Relaxed point defects in Zr26N27 (Fm-3m)

Each is one defect in a periodic cell, named by the atoms that it adds and removes. Nearby atoms may have rearranged, and its site needn't be the most stable one. Unless it was free, the lattice is the bulk crystal's, which may come from another functional.

O in place of one N atom (N26OZr26), relaxed in r2SCAN:
53
Lattice="6.868 0 -6.868 -6.868 -6.868 0 0 6.868 -6.868" pbc="T T T"
Zr -2.229 0 -11.502
Zr 0.002 2.24 -11.496
N 2.288 2.275 -11.461
N 0.01 0 -11.371
Zr 2.237 0 -11.416
Zr 2.292 4.562 -11.43
N 4.581 4.576 -11.444
Zr -2.294 -2.286 -9.154
N 0 -2.301 -9.169
N -2.312 0 -9.167
N 2.296 0 -9.168
Zr -2.294 2.286 -9.154
N 0 2.301 -9.169
Zr 2.292 2.306 -9.174
N 4.581 2.292 -9.16
Zr -0.015 0 -9.105
Zr 0.002 4.628 -9.108
N 2.288 4.593 -9.143
Zr -2.229 -4.634 -6.868
N 0.01 -4.503 -6.868
Zr 2.237 -4.548 -6.868
N -2.312 -2.299 -6.868
N 2.296 -2.3 -6.868
Zr -0.015 -2.237 -6.868
O -4.467 0 -6.868
Zr -2.204 0 -6.868
N 0.004 0 -6.868
Zr 2.232 0 -6.868
N 4.488 0 -6.868
Zr -0.015 2.237 -6.868
N -2.312 2.299 -6.868
N 2.296 2.3 -6.868
N 0.01 4.503 -6.868
Zr 2.237 4.548 -6.868
Zr -2.229 4.634 -6.868
Zr -4.576 -4.562 -4.562
N -2.287 -4.576 -4.576
N -4.58 -2.275 -4.593
Zr -2.294 -2.286 -4.582
N 0 -2.301 -4.567
Zr -6.866 -2.24 -4.628
N -2.312 0 -4.569
Zr -0.015 0 -4.631
N 2.296 0 -4.568
Zr -2.294 2.286 -4.582
N 0 2.301 -4.567
N 0.01 0 -2.365
N -4.58 -4.593 -2.275
Zr -4.576 -2.306 -2.306
N -2.287 -2.292 -2.292
Zr 2.237 0 -2.32
Zr -6.866 -4.628 -2.24
Zr -2.229 0 -2.234
